Crystal record: Ca8Ir (Fm-3m)

This crystal was derived from Ca8Rh (Fm-3m; itself a constructed crystal) by replacing Rh by Co, then replacing Co by Ir.

Our DFT code relaxed the cell in r2SCAN, with our DFT code's soft PAW datasets, plane waves to 500 eV, Gaussian smearing of 0.1 eV. That geometry also served for the hybrid HSE06 (our DFT code). A copy was also relaxed with PBEsol (our DFT code) and the machine-learned potential PET-OMat-S.

Computing times, on virtual CPUs of a shared AMD EPYC server
Method | k-points | One run
r2SCAN (our DFT code) | 5×5×5 | 27 s on 1 CPU
r2SCAN (VASP) | 5×5×5 | not given
PBEsol (our DFT code) | 5×5×5 | 20 s on 1 CPU
TPSS (VASP) | 5×5×5 | not given
HSE06 (our DFT code) | 5×5×5 | 39 s on 6 CPUs
PET-OMat-S | n/a | under 1 s on 1 CPU
One run is the wall time to compute the 9-atom cell from scratch, at fixed geometry with those k-points, plus any analysis of its bands, orbitals and charges, which differs between methods.

HSE06 tends to make a metal's bands too wide and its moments too large, so a GGA is often nearer to measurement. The density of states is a broadened average over interpolated bands, and can be 20% or more from the value at the Fermi level itself.

data_Ca8Ir
_symmetry_space_group_name_H-M 'Fm-3m'
_symmetry_Int_Tables_number 225
_cell_length_a 11.224
_cell_length_b 11.224
_cell_length_c 11.224
_cell_angle_alpha 90
_cell_angle_beta 90
_cell_angle_gamma 90
loop_
_atom_site_label
_atom_site_fract_x
_atom_site_fract_y
_atom_site_fract_z
Ca1 0.25 0.25 0.25
Ca2 0 0 0.2449
Ir1 0 0 0

At 0 K, PBEsol finds no imaginary vibration at the zone centre.

Property | Method and value
Formation energy (eV/atom) | r2SCAN gives −0.146, PBEsol gives −0.119, PET-OMat-S gives −0.135
Volume per atom (Å³) | r2SCAN gives 39.27, PBEsol gives 37.29, PET-OMat-S gives 38.78
Bulk modulus (GPa) | PBEsol gives 20, PET-OMat-S gives 18
Density of states at E_F (states/eV per atom) | r2SCAN gives 0.69, HSE06 gives 0.57, PBEsol gives 0.71
Shear modulus (GPa) | PBEsol gives 9, PET-OMat-S gives 9
Debye temperature from elasticity (K) | PBEsol gives 190, PET-OMat-S gives 188
Highest phonon at Γ (cm⁻¹) | PBEsol gives 228, PET-OMat-S gives 219

It has no band gap in r2SCAN. It has none in HSE06 either. With 7×7×7 k-points in place of 5×5×5, r2SCAN gives a density of states at E_F of 0.91 states/eV per atom.